Relaxed structures from a DFT study of the reaction Si-H* + SiH2(NEt2)2 → Si-SiH2(NEt2)* + HNEt2 (ligand exchange on a hydrogen-ended surface) on Si(111), with one H on each top Si atom

They can include metastable forms, forms that only their symmetry keeps from distorting, and reference structures, such as a clean host or a free molecule. Many lattices were held, and may come from another functional. Learned potentials proposed many of the starting structures, and made any amorphous part.

A free molecule (8 C, 22 H, 2 N and 1 Si atoms), relaxed in r2SCAN+rVV10:
33
pbc="F F F"
Si 0.604 1.111 -0.451
H 1.105 1.307 -1.839
H 0.89 2.309 0.388
C -2.142 -1.291 -0.198
C -1.77 -0.107 -1.083
N -1.099 0.967 -0.361
C -1.968 1.888 0.357
C -2.625 2.936 -0.536
H -1.241 -1.742 0.225
H -2.787 -0.981 0.628
H -2.675 -2.056 -0.77
H -1.109 -0.455 -1.887
H -2.667 0.285 -1.581
H -2.743 1.318 0.889
H -1.377 2.392 1.128
H -3.207 2.471 -1.336
H -1.866 3.572 -0.998
H -3.303 3.571 0.043
C 1.869 -2.394 -1.201
C 2.388 -1.04 -0.728
N 1.425 -0.299 0.073
C 1.255 -0.751 1.449
C 2.388 -0.327 2.378
H 0.985 -2.264 -1.832
H 1.591 -3.036 -0.361
H 2.632 -2.921 -1.781
H 3.321 -1.182 -0.163
H 2.652 -0.431 -1.598
H 0.304 -0.35 1.823
H 1.144 -1.845 1.473
H 3.347 -0.733 2.05
H 2.473 0.762 2.403
H 2.208 -0.683 3.396

A slab (8 C, 40 H, 2 N and 55 Si atoms), relaxed in r2SCAN+rVV10 with the first 27 atoms held:
105
Lattice="11.531 0 0 -5.7655 9.9861 0 0 0 30" pbc="T T F"
H 1.922 1.11 6
H 5.765 1.11 6
H 9.609 1.11 6
H 0 4.438 6
H 3.844 4.438 6
H 7.687 4.438 6
H -1.922 7.767 6
H 1.922 7.767 6
H 5.766 7.767 6
Si 1.922 1.11 7.496
Si 5.765 1.11 7.496
Si 9.609 1.11 7.496
Si 0 4.438 7.496
Si 3.844 4.438 7.496
Si 7.687 4.438 7.496
Si -1.922 7.767 7.496
Si 1.922 7.767 7.496
Si 5.766 7.767 7.496
Si 0 0 8.28
Si 3.844 0 8.28
Si 7.687 0 8.28
Si -1.922 3.329 8.28
Si 1.922 3.329 8.28
Si 5.766 3.329 8.28
Si -3.844 6.657 8.28
Si 0 6.657 8.28
Si 3.844 6.657 8.28
Si 0.002 0.001 10.628
Si 3.843 -0.001 10.629
Si 7.688 0.005 10.631
Si 1.922 3.328 10.626
Si 5.77 3.326 10.631
Si 9.606 3.327 10.633
Si -3.842 6.657 10.628
Si 0 6.657 10.624
Si 3.843 6.657 10.62
Si 0.001 2.22 11.413
Si 3.845 2.22 11.409
Si 7.689 2.219 11.442
Si -1.918 5.548 11.413
Si 1.924 5.549 11.404
Si 5.763 5.549 11.403
Si -3.843 8.875 11.417
Si 0.002 8.875 11.408
Si 3.845 8.873 11.403
Si 5.761 5.55 13.747
Si 3.846 8.871 13.749
Si 0.003 2.219 13.762
Si 3.843 2.219 13.757
Si 7.689 2.219 13.808
Si -1.917 5.547 13.763
Si 1.923 5.549 13.75
Si -3.843 8.876 13.77
Si 0.001 8.873 13.756
Si 1.924 1.111 14.525
Si 5.753 1.1 14.528
Si 9.624 1.094 14.524
Si 0.008 4.439 14.522
Si 3.843 4.44 14.514
Si 7.681 4.458 14.518
Si -1.919 7.765 14.523
Si 1.925 7.766 14.516
Si 5.764 7.763 14.521
H 9.682 1.026 16.014
H 1.928 1.119 16.021
H 5.698 1.068 16.021
H 3.838 4.445 16.01
H 0.041 4.453 16.015
H 7.652 4.547 16.007
H -1.91 7.767 16.019
H 1.929 7.764 16.012
H 5.754 7.753 16.019
H 7.66 2.094 16.96
H -1.891 3.505 17.23
H 5.844 3.268 17.533
H 11.232 0.111 17.712
H 5.901 4.996 17.81
Si 8.532 2.8 17.931
H -3.068 6.347 18.234
H 1.728 9.808 18.189
C 6.049 4.021 18.301
H -0.304 2.492 18.531
H 3.217 8.972 18.629
N 7.433 3.852 18.723
C -0.075 0.367 18.752
H 1.012 0.436 18.862
N 9.356 1.727 18.982
H 4.021 3.918 19.037
H 6.903 6.622 19.022
C 2.367 9.528 19.032
C -0.729 1.688 19.142
C -3.608 6.262 19.182
C 5.04 3.872 19.433
H 5.346 9.531 19.386
C 7.943 4.822 19.685
H 1.792 8.861 19.682
C 8.586 0.786 19.793
H 5.17 2.913 19.942
H -2.557 4.535 19.928
H -3.135 6.928 19.909
H 7.702 1.302 20.192
H -0.466 1.918 20.189
H 5.14 4.668 20.176
H 7.386 4.752 20.631
H 9.19 0.499 20.663

A slab (8 C, 40 H, 2 N and 55 Si atoms), relaxed in r2SCAN+rVV10 with the first 27 atoms held:
105
Lattice="11.531 0 0 -5.7655 9.9861 0 0 0 30" pbc="T T F"
H 1.922 1.11 6
H 5.765 1.11 6
H 9.609 1.11 6
H 0 4.438 6
H 3.844 4.438 6
H 7.687 4.438 6
H -1.922 7.767 6
H 1.922 7.767 6
H 5.766 7.767 6
Si 1.922 1.11 7.496
Si 5.765 1.11 7.496
Si 9.609 1.11 7.496
Si 0 4.438 7.496
Si 3.844 4.438 7.496
Si 7.687 4.438 7.496
Si -1.922 7.767 7.496
Si 1.922 7.767 7.496
Si 5.766 7.767 7.496
Si 0 0 8.28
Si 3.844 0 8.28
Si 7.687 0 8.28
Si -1.922 3.329 8.28
Si 1.922 3.329 8.28
Si 5.766 3.329 8.28
Si -3.844 6.657 8.28
Si 0 6.657 8.28
Si 3.844 6.657 8.28
Si 0.004 0.001 10.629
Si 3.843 0 10.629
Si 7.686 0.01 10.628
Si 1.922 3.327 10.627
Si 5.775 3.329 10.631
Si 9.603 3.331 10.633
Si 3.85 6.65 10.618
Si -3.841 6.652 10.629
Si -0.006 6.654 10.626
Si -0.002 2.222 11.415
Si 3.848 2.221 11.41
Si 7.691 2.221 11.446
Si -1.922 5.546 11.43
Si 5.767 5.547 11.415
Si 1.924 5.55 11.397
Si -3.842 8.872 11.416
Si 0.004 8.875 11.401
Si 3.842 8.87 11.384
Si 1.927 5.545 13.743
Si 0 8.88 13.748
Si 3.846 8.865 13.724
Si 0.003 2.224 13.771
Si 3.848 2.224 13.762
Si 7.688 2.3 13.808
Si -1.987 5.513 13.782
Si 5.818 5.515 13.76
Si -3.842 8.871 13.772
Si 1.927 1.109 14.52
Si 5.778 1.115 14.507
Si 9.603 1.092 14.479
Si -0.008 4.461 14.5
Si 3.861 4.452 14.503
Si -1.911 7.747 14.504
Si 5.758 7.746 14.495
Si 1.924 7.766 14.495
Si 7.668 4.469 14.75
H 9.673 0.972 15.978
H 1.929 1.112 16.022
H 5.722 1.081 16.009
H 3.847 4.45 16.006
H 0.055 4.481 16.001
H -1.89 7.769 16.006
H 1.936 7.766 15.996
H 5.725 7.769 15.998
H -1.715 3.266 16.85
H 7.626 4.539 16.871
H 7.619 1.965 17.071
H -4.011 7.009 17.439
Si 8.705 2.757 17.663
H -2.012 5.501 17.714
H 2.492 9.645 17.822
N 7.814 4.352 17.971
H 5.979 3.398 18.163
H 0.229 0.97 18.272
H 5.906 5.138 18.361
C -2.849 5.475 18.421
C -3.56 6.814 18.415
C 6.486 4.25 18.627
H -2.833 7.608 18.606
H 3.991 9.225 18.645
C 2.952 9.516 18.806
N 9.299 1.965 19.041
H -0.565 3.206 19.1
H 7.193 6.879 19.179
C 0.137 1.193 19.339
H 2.433 8.694 19.309
H -2.444 5.233 19.41
C 8.61 0.81 19.626
C -0.907 2.277 19.573
H 1.113 1.525 19.706
H 7.547 1.052 19.762
H -0.12 0.27 19.864
C 6.577 4.081 20.131
H 7.196 3.222 20.399
H 5.578 3.926 20.545
H 9.014 0.657 20.635
H 7.001 4.965 20.613
H -0.989 2.49 20.65

A slab (8 C, 40 H, 2 N and 55 Si atoms), relaxed in r2SCAN+rVV10 with the first 27 atoms held:
105
Lattice="11.531 0 0 -5.7655 9.9861 0 0 0 30" pbc="T T F"
H 1.922 1.11 6
H 5.765 1.11 6
H 9.609 1.11 6
H 0 4.438 6
H 3.844 4.438 6
H 7.687 4.438 6
H -1.922 7.767 6
H 1.922 7.767 6
H 5.766 7.767 6
Si 1.922 1.11 7.496
Si 5.765 1.11 7.496
Si 9.609 1.11 7.496
Si 0 4.438 7.496
Si 3.844 4.438 7.496
Si 7.687 4.438 7.496
Si -1.922 7.767 7.496
Si 1.922 7.767 7.496
Si 5.766 7.767 7.496
Si 0 0 8.28
Si 3.844 0 8.28
Si 7.687 0 8.28
Si -1.922 3.329 8.28
Si 1.922 3.329 8.28
Si 5.766 3.329 8.28
Si -3.844 6.657 8.28
Si 0 6.657 8.28
Si 3.844 6.657 8.28
Si 0.003 0.001 10.628
Si 3.842 0 10.629
Si 7.687 0.01 10.628
Si 1.923 3.327 10.627
Si 5.775 3.329 10.631
Si 9.603 3.331 10.632
Si 3.85 6.649 10.619
Si -3.842 6.653 10.629
Si -0.005 6.654 10.626
Si -0.001 2.222 11.414
Si 3.848 2.221 11.41
Si 7.691 2.221 11.445
Si -1.922 5.547 11.427
Si 1.925 5.549 11.398
Si 5.767 5.547 11.417
Si -3.843 8.873 11.417
Si 0.004 8.875 11.401
Si 3.842 8.87 11.384
Si 1.926 5.544 13.745
Si 0 8.88 13.748
Si 3.846 8.865 13.724
Si 0.002 2.224 13.769
Si 3.847 2.224 13.762
Si 7.689 2.3 13.807
Si -1.985 5.515 13.778
Si 5.821 5.514 13.763
Si -3.842 8.871 13.773
Si 1.926 1.11 14.521
Si 5.778 1.115 14.507
Si 9.604 1.093 14.479
Si -0.01 4.46 14.5
Si 3.862 4.451 14.504
Si -1.911 7.747 14.504
Si 5.757 7.745 14.495
Si 1.925 7.766 14.495
Si 7.675 4.469 14.747
H 9.676 0.976 15.978
H 1.927 1.115 16.023
H 5.72 1.08 16.008
H 3.848 4.447 16.007
H 0.044 4.48 16.001
H -1.889 7.766 16.006
H 1.935 7.766 15.996
H 5.721 7.769 15.998
H 7.639 4.524 16.844
H 7.631 1.959 17.04
H -1.687 3.235 16.972
H -4.015 6.993 17.398
Si 8.675 2.742 17.713
H -2.034 5.487 17.791
H 2.475 9.617 17.805
N 7.78 4.34 17.963
H 5.935 3.392 18.057
H 5.857 5.132 18.251
C -3.618 6.804 18.398
C 6.42 4.242 18.548
C -2.909 5.465 18.451
H -2.904 7.6 18.624
H 0.16 0.919 18.657
H 3.88 9.188 18.778
C 2.83 9.483 18.83
N 9.157 1.928 19.121
H 7.093 6.873 19.117
H -0.72 3.167 19.344
H 2.259 8.662 19.275
H -2.558 5.232 19.463
C 8.409 0.777 19.637
H 7.339 1.02 19.667
C -0.061 1.156 19.702
C -1.118 2.249 19.793
C 6.429 4.072 20.055
H 11.142 0.24 20.201
H 0.863 1.485 20.185
H 7.028 3.209 20.356
H 5.408 3.923 20.413
H 6.831 4.954 20.56
H 8.711 0.623 20.681
H -1.319 2.484 20.851

A slab (8 C, 40 H, 2 N and 55 Si atoms), relaxed in r2SCAN+rVV10 with the first 27 atoms held:
105
Lattice="11.531 0 0 -5.7655 9.9861 0 0 0 30" pbc="T T F"
H 1.922 1.11 6
H 5.765 1.11 6
H 9.609 1.11 6
H 0 4.438 6
H 3.844 4.438 6
H 7.687 4.438 6
H -1.922 7.767 6
H 1.922 7.767 6
H 5.766 7.767 6
Si 1.922 1.11 7.496
Si 5.765 1.11 7.496
Si 9.609 1.11 7.496
Si 0 4.438 7.496
Si 3.844 4.438 7.496
Si 7.687 4.438 7.496
Si -1.922 7.767 7.496
Si 1.922 7.767 7.496
Si 5.766 7.767 7.496
Si 0 0 8.28
Si 3.844 0 8.28
Si 7.687 0 8.28
Si -1.922 3.329 8.28
Si 1.922 3.329 8.28
Si 5.766 3.329 8.28
Si -3.844 6.657 8.28
Si 0 6.657 8.28
Si 3.844 6.657 8.28
Si -0.001 0.003 10.623
Si 3.844 0.002 10.625
Si 7.681 0.01 10.625
Si 1.921 3.331 10.624
Si 5.769 3.331 10.632
Si 9.602 3.332 10.631
Si 3.854 6.648 10.628
Si 7.688 6.649 10.632
Si -0.004 6.655 10.627
Si -0.002 2.223 11.405
Si 3.843 2.222 11.406
Si 7.685 2.223 11.436
Si -1.92 5.547 11.429
Si 5.773 5.542 11.445
Si 1.924 5.55 11.405
Si -3.844 8.875 11.398
Si 0 8.875 11.407
Si 3.837 8.874 11.38
Si -3.84 8.882 13.744
Si 3.826 8.883 13.716
Si -0.005 2.225 13.753
Si 3.838 2.221 13.753
Si 7.678 2.253 13.795
Si -1.95 5.526 13.78
Si 1.923 5.546 13.753
Si 5.811 5.512 13.811
Si -0.005 8.879 13.757
Si 1.915 1.113 14.51
Si 5.755 1.111 14.518
Si 9.605 1.105 14.493
Si -0.001 4.444 14.52
Si 3.843 4.438 14.521
Si -1.925 7.759 14.508
Si 1.922 7.767 14.507
Si 5.75 7.776 14.457
Si 7.716 4.425 14.696
H 1.917 1.107 16.009
H 5.695 1.095 16.012
H 9.649 1.054 15.982
H 0.036 4.426 16.015
H 3.791 4.407 16.018
H -1.936 7.812 16.006
H 1.945 7.775 16.005
H 5.708 7.886 15.954
H 7.017 6.825 16.84
H -2.376 5.395 16.994
Si 7.913 4.536 17.161
H 7.526 1.119 17.325
H -0.516 2.228 17.413
H 6.539 3.929 17.375
H 5.141 5.574 17.508
N 7.061 6.327 17.735
H -4.155 9.064 17.817
H -2.593 7.103 18.148
H 8.956 0.633 18.234
C 5.659 6.225 18.216
H 5.183 7.21 18.163
C 7.95 1.046 18.33
N 8.685 3.461 18.297
H -1.084 4.542 18.256
C -0.524 2.484 18.476
C -3.581 7.133 18.613
C -1.473 3.646 18.748
H 0.495 2.757 18.768
C -4.044 8.568 18.787
H 7.34 0.34 18.903
H -0.801 1.59 19.041
C 7.947 2.416 18.999
H 6.901 2.733 19.094
H 6.533 8.639 19.316
H -3.303 9.128 19.361
C 5.57 5.654 19.617
H -3.501 6.612 19.57
H 6.134 4.722 19.695
H -1.477 3.852 19.832
H 4.526 5.44 19.854
H 8.349 2.336 20.02
H 5.945 6.35 20.371

A slab (8 C, 40 H, 2 N and 55 Si atoms), relaxed in r2SCAN+rVV10 with the first 27 atoms held:
105
Lattice="11.531 0 0 -5.7655 9.9861 0 0 0 30" pbc="T T F"
H 1.922 1.11 6
H 5.765 1.11 6
H 9.609 1.11 6
H 0 4.438 6
H 3.844 4.438 6
H 7.687 4.438 6
H -1.922 7.767 6
H 1.922 7.767 6
H 5.766 7.767 6
Si 1.922 1.11 7.496
Si 5.765 1.11 7.496
Si 9.609 1.11 7.496
Si 0 4.438 7.496
Si 3.844 4.438 7.496
Si 7.687 4.438 7.496
Si -1.922 7.767 7.496
Si 1.922 7.767 7.496
Si 5.766 7.767 7.496
Si 0 0 8.28
Si 3.844 0 8.28
Si 7.687 0 8.28
Si -1.922 3.329 8.28
Si 1.922 3.329 8.28
Si 5.766 3.329 8.28
Si -3.844 6.657 8.28
Si 0 6.657 8.28
Si 3.844 6.657 8.28
Si -0.001 0.002 10.623
Si 3.845 0.001 10.625
Si 7.681 0.009 10.626
Si 1.921 3.33 10.624
Si 5.769 3.331 10.632
Si 9.603 3.331 10.632
Si 3.854 6.648 10.628
Si 7.688 6.65 10.632
Si -0.003 6.655 10.627
Si -0.001 2.222 11.406
Si 3.843 2.221 11.405
Si 7.685 2.223 11.436
Si -1.92 5.547 11.428
Si 5.774 5.542 11.445
Si 1.924 5.55 11.405
Si -3.843 8.875 11.398
Si 0.001 8.874 11.408
Si 3.837 8.873 11.381
Si -3.841 8.879 13.743
Si 3.829 8.879 13.718
Si -0.004 2.223 13.754
Si 3.839 2.219 13.753
Si 7.68 2.248 13.795
Si -1.95 5.522 13.778
Si 1.924 5.546 13.753
Si 5.813 5.509 13.812
Si -0.004 8.877 13.758
Si 1.917 1.109 14.51
Si 5.755 1.109 14.518
Si 9.607 1.101 14.493
Si 0.001 4.443 14.518
Si 3.844 4.436 14.52
Si -1.925 7.756 14.506
Si 1.923 7.766 14.509
Si 5.752 7.771 14.461
Si 7.719 4.419 14.696
H 9.65 1.049 15.981
H 1.922 1.102 16.009
H 5.696 1.095 16.013
H 0.038 4.434 16.013
H 3.795 4.405 16.017
H -1.939 7.807 16.005
H 1.947 7.776 16.007
H 5.716 7.876 15.959
H 7.063 6.79 16.834
H -2.336 5.352 16.981
Si 7.95 4.498 17.157
H 7.543 1.079 17.317
H -0.47 2.227 17.339
H 6.578 3.887 17.382
H 5.185 5.531 17.502
N 7.103 6.29 17.729
H -4.082 9.022 17.8
H 5.222 7.173 18.145
H 8.997 0.596 18.189
C 5.699 6.189 18.207
H -2.545 7.046 18.151
C 7.992 1.004 18.31
N 8.731 3.419 18.283
H -1.045 4.512 18.256
C -0.466 2.453 18.409
C -3.536 7.089 18.608
H 0.555 2.73 18.693
C -1.423 3.598 18.726
C -3.985 8.529 18.773
H 7.401 0.291 18.895
H -0.726 1.541 18.953
C 7.998 2.37 18.986
H 6.953 2.688 19.093
H -4.943 8.613 19.292
H -3.244 9.084 19.352
C 5.607 5.63 19.612
H -3.468 6.572 19.569
H 6.175 4.701 19.701
H -1.418 3.772 19.815
H 4.562 5.413 19.845
H 8.41 2.284 20.003
H 5.973 6.334 20.363

A slab (8 C, 40 H, 2 N and 55 Si atoms), relaxed in r2SCAN+rVV10 with the first 27 atoms held:
105
Lattice="11.531 0 0 -5.7655 9.9861 0 0 0 30" pbc="T T F"
H 1.922 1.11 6
H 5.765 1.11 6
H 9.609 1.11 6
H 0 4.438 6
H 3.844 4.438 6
H 7.687 4.438 6
H -1.922 7.767 6
H 1.922 7.767 6
H 5.766 7.767 6
Si 1.922 1.11 7.496
Si 5.765 1.11 7.496
Si 9.609 1.11 7.496
Si 0 4.438 7.496
Si 3.844 4.438 7.496
Si 7.687 4.438 7.496
Si -1.922 7.767 7.496
Si 1.922 7.767 7.496
Si 5.766 7.767 7.496
Si 0 0 8.28
Si 3.844 0 8.28
Si 7.687 0 8.28
Si -1.922 3.329 8.28
Si 1.922 3.329 8.28
Si 5.766 3.329 8.28
Si -3.844 6.657 8.28
Si 0 6.657 8.28
Si 3.844 6.657 8.28
Si 0 -0.001 10.629
Si 3.84 0.001 10.626
Si 7.688 0.002 10.629
Si 1.921 3.328 10.625
Si 5.769 3.327 10.628
Si 9.607 3.328 10.632
Si -3.843 6.656 10.631
Si -0.005 6.657 10.626
Si 3.849 6.657 10.624
Si 0 2.218 11.414
Si 3.844 2.22 11.408
Si 7.688 2.218 11.426
Si -1.923 5.546 11.424
Si 5.768 5.544 11.416
Si 1.924 5.551 11.394
Si -3.843 8.876 11.417
Si -0.002 8.877 11.403
Si 3.844 8.874 11.412
Si 1.929 5.553 13.734
Si -0.006 8.875 13.749
Si 0.002 2.218 13.764
Si 3.84 2.221 13.755
Si 7.688 2.217 13.783
Si -1.93 5.54 13.779
Si 5.785 5.53 13.766
Si -3.843 8.876 13.77
Si 3.847 8.868 13.763
Si 1.924 1.112 14.526
Si 5.756 1.105 14.519
Si 9.615 1.099 14.522
Si 0.016 4.445 14.503
Si 3.841 4.441 14.511
Si -1.92 7.765 14.528
Si 1.914 7.767 14.507
Si 5.769 7.753 14.514
Si 7.699 4.422 14.588
H 1.932 1.13 16.021
H 5.727 1.094 16.014
H 9.629 1.084 16.015
H 3.794 4.438 16.005
H 0.066 4.466 15.995
H -1.899 7.786 16.024
H 1.88 7.758 16
H 5.776 7.755 16.005
Si 7.424 4.61 16.93
H 6.014 4.224 17.204
H 7.576 6.081 17.173
H 3.806 6.739 17.398
H -0.648 2.597 17.458
H 3.832 8.495 17.477
H 5.602 9.909 17.508
H 7.526 1.109 17.576
H -1.517 4.973 17.569
H -4.376 9.109 17.781
N 8.415 3.716 18.006
C 3.882 7.58 18.097
H 5.839 7.009 18.215
C -1.786 4.227 18.328
C -5.209 9.616 18.279
H 9.057 1.002 18.448
C -0.7 3.164 18.391
C 8.007 1.291 18.541
H 1.755 7.68 18.507
H 0.274 3.632 18.564
H 0.946 0.547 18.733
N 5.147 7.45 18.812
C 7.849 2.75 18.949
C 2.696 7.548 19.05
H 6.782 2.962 19.082
H -0.879 2.46 19.207
H 7.535 0.637 19.281
H -1.818 4.766 19.29
C 5.692 8.703 19.328
H 2.666 6.595 19.584
H 2.765 8.347 19.793
H 4.884 9.23 19.85
H 8.317 2.919 19.93
H 6.439 8.46 20.093

A slab (8 C, 40 H, 2 N and 55 Si atoms), relaxed in r2SCAN+rVV10 with the first 27 atoms held:
105
Lattice="11.531 0 0 -5.7655 9.9861 0 0 0 30" pbc="T T F"
H 1.922 1.11 6
H 5.765 1.11 6
H 9.609 1.11 6
H 0 4.438 6
H 3.844 4.438 6
H 7.687 4.438 6
H -1.922 7.767 6
H 1.922 7.767 6
H 5.766 7.767 6
Si 1.922 1.11 7.496
Si 5.765 1.11 7.496
Si 9.609 1.11 7.496
Si 0 4.438 7.496
Si 3.844 4.438 7.496
Si 7.687 4.438 7.496
Si -1.922 7.767 7.496
Si 1.922 7.767 7.496
Si 5.766 7.767 7.496
Si 0 0 8.28
Si 3.844 0 8.28
Si 7.687 0 8.28
Si -1.922 3.329 8.28
Si 1.922 3.329 8.28
Si 5.766 3.329 8.28
Si -3.844 6.657 8.28
Si 0 6.657 8.28
Si 3.844 6.657 8.28
Si 0 0 10.629
Si 3.841 0.001 10.625
Si 7.687 0.002 10.629
Si 1.921 3.329 10.625
Si 5.769 3.328 10.627
Si 9.606 3.329 10.632
Si -3.843 6.657 10.63
Si -0.005 6.657 10.626
Si 3.848 6.658 10.624
Si 0 2.219 11.414
Si 3.845 2.221 11.406
Si 7.688 2.218 11.427
Si -1.924 5.547 11.424
Si 5.767 5.545 11.414
Si 1.924 5.552 11.394
Si -3.843 8.877 11.416
Si -0.002 8.878 11.405
Si 3.843 8.875 11.413
Si 1.928 5.554 13.735
Si 0.001 2.219 13.764
Si 3.84 2.222 13.753
Si 7.688 2.218 13.783
Si -1.93 5.541 13.779
Si 5.785 5.53 13.763
Si -3.843 8.877 13.768
Si -0.006 8.875 13.752
Si 3.846 8.869 13.763
Si 1.925 1.113 14.524
Si 5.756 1.106 14.519
Si 9.615 1.1 14.523
Si 0.015 4.445 14.504
Si 3.84 4.442 14.51
Si -1.921 7.765 14.529
Si 1.915 7.767 14.51
Si 5.77 7.753 14.511
Si 7.698 4.422 14.586
H 1.936 1.133 16.019
H 5.727 1.098 16.015
H 9.63 1.085 16.016
H 3.794 4.439 16.003
H 0.063 4.465 15.996
H -1.906 7.784 16.026
H 1.885 7.757 16.004
H 5.78 7.753 16.001
Si 7.415 4.592 16.927
H 6.006 4.198 17.192
H 7.559 6.062 17.186
H 3.849 6.735 17.417
H -0.643 2.597 17.459
H 3.87 8.493 17.472
H 5.64 9.917 17.469
H 7.537 1.076 17.575
H -1.534 4.965 17.588
H -4.336 9.118 17.735
N 8.404 3.692 18
C 3.93 7.586 18.104
H 5.892 7.027 18.206
C -5.164 9.632 18.236
C -1.803 4.209 18.337
C -0.708 3.156 18.397
H 9.06 0.986 18.463
C 8.007 1.267 18.544
H 1.807 7.669 18.536
H 0.26 3.631 18.582
H 0.998 0.567 18.674
N 5.204 7.471 18.806
C 7.834 2.727 18.942
H 6.763 2.931 19.059
C 2.756 7.563 19.071
H -0.886 2.442 19.205
H 7.533 0.615 19.284
H -1.848 4.736 19.305
C 5.747 8.732 19.302
H 2.748 6.625 19.63
H 2.822 8.382 19.792
H 4.942 9.263 19.823
H 8.287 2.905 19.928
H 6.501 8.503 20.064

A slab (8 C, 40 H, 2 N and 55 Si atoms), relaxed in r2SCAN+rVV10 with the first 27 atoms held:
105
Lattice="11.531 0 0 -5.7655 9.9861 0 0 0 30" pbc="T T F"
H 1.922 1.11 6
H 5.765 1.11 6
H 9.609 1.11 6
H 0 4.438 6
H 3.844 4.438 6
H 7.687 4.438 6
H -1.922 7.767 6
H 1.922 7.767 6
H 5.766 7.767 6
Si 1.922 1.11 7.496
Si 5.765 1.11 7.496
Si 9.609 1.11 7.496
Si 0 4.438 7.496
Si 3.844 4.438 7.496
Si 7.687 4.438 7.496
Si -1.922 7.767 7.496
Si 1.922 7.767 7.496
Si 5.766 7.767 7.496
Si 0 0 8.28
Si 3.844 0 8.28
Si 7.687 0 8.28
Si -1.922 3.329 8.28
Si 1.922 3.329 8.28
Si 5.766 3.329 8.28
Si -3.844 6.657 8.28
Si 0 6.657 8.28
Si 3.844 6.657 8.28
Si 7.688 0.001 10.632
Si 1.923 3.322 10.622
Si 5.769 3.325 10.63
Si 9.606 3.326 10.631
Si -3.843 6.657 10.628
Si 0.001 6.656 10.626
Si 3.848 6.657 10.623
Si -5.765 9.984 10.627
Si -1.921 9.983 10.628
Si 0.001 2.217 11.409
Si 3.844 2.216 11.41
Si 7.688 2.217 11.434
Si -1.921 5.547 11.412
Si 1.927 5.542 11.39
Si 5.768 5.545 11.412
Si -3.843 8.875 11.417
Si 0.002 8.874 11.416
Si 3.845 8.874 11.413
Si 1.93 5.537 13.728
Si 0.001 2.216 13.758
Si 3.843 2.216 13.759
Si 7.689 2.218 13.794
Si -1.92 5.549 13.761
Si 5.768 5.547 13.761
Si -3.842 8.876 13.77
Si 0.003 8.873 13.768
Si 3.846 8.871 13.763
Si 1.921 1.11 14.526
Si 5.758 1.105 14.533
Si 9.62 1.101 14.529
Si 0.009 4.44 14.499
Si 3.845 4.436 14.515
Si 7.691 4.446 14.532
Si 1.926 7.745 14.501
Si -1.918 7.765 14.529
Si 5.767 7.764 14.528
H 1.919 1.117 16.023
H 5.716 1.101 16.027
H 9.661 1.083 16.021
H 3.828 4.443 16.011
H 0.039 4.462 15.99
H 7.685 4.487 16.026
H 1.928 7.679 15.991
H -1.917 7.763 16.026
H 5.762 7.764 16.025
H 7.655 0.049 17.077
H 7.747 2.307 17.268
H -0.205 3.075 17.6
H -2.03 5.401 17.648
H 0.343 8.244 17.785
H 2.778 8.748 17.863
C 2.051 9.551 18.047
H -0.745 1.483 18.105
H -0.341 5.331 18.17
C -0.542 2.494 18.473
C -1.371 5.447 18.521
C 0.733 8.95 18.525
Si 8.247 2.237 18.671
H -0.014 9.733 18.679
N 8.395 0.553 18.944
N 9.737 3.022 19.004
H -1.455 6.445 18.964
H 1.461 1.95 19.059
C 0.584 2.435 19.497
H 7.274 2.963 19.538
C -1.747 4.377 19.541
H 0.852 8.404 19.466
H 5.111 9.515 19.484
H 4.004 8.138 19.579
H 0.892 3.431 19.826
H 8.795 4.602 19.952
C 4.304 9.067 20.071
C 8.904 0.053 20.216
H 0.278 1.865 20.379
H -1.047 4.42 20.387
H 9.233 0.918 20.803
H 2.336 9.559 20.798
H 4.7 8.802 21.055
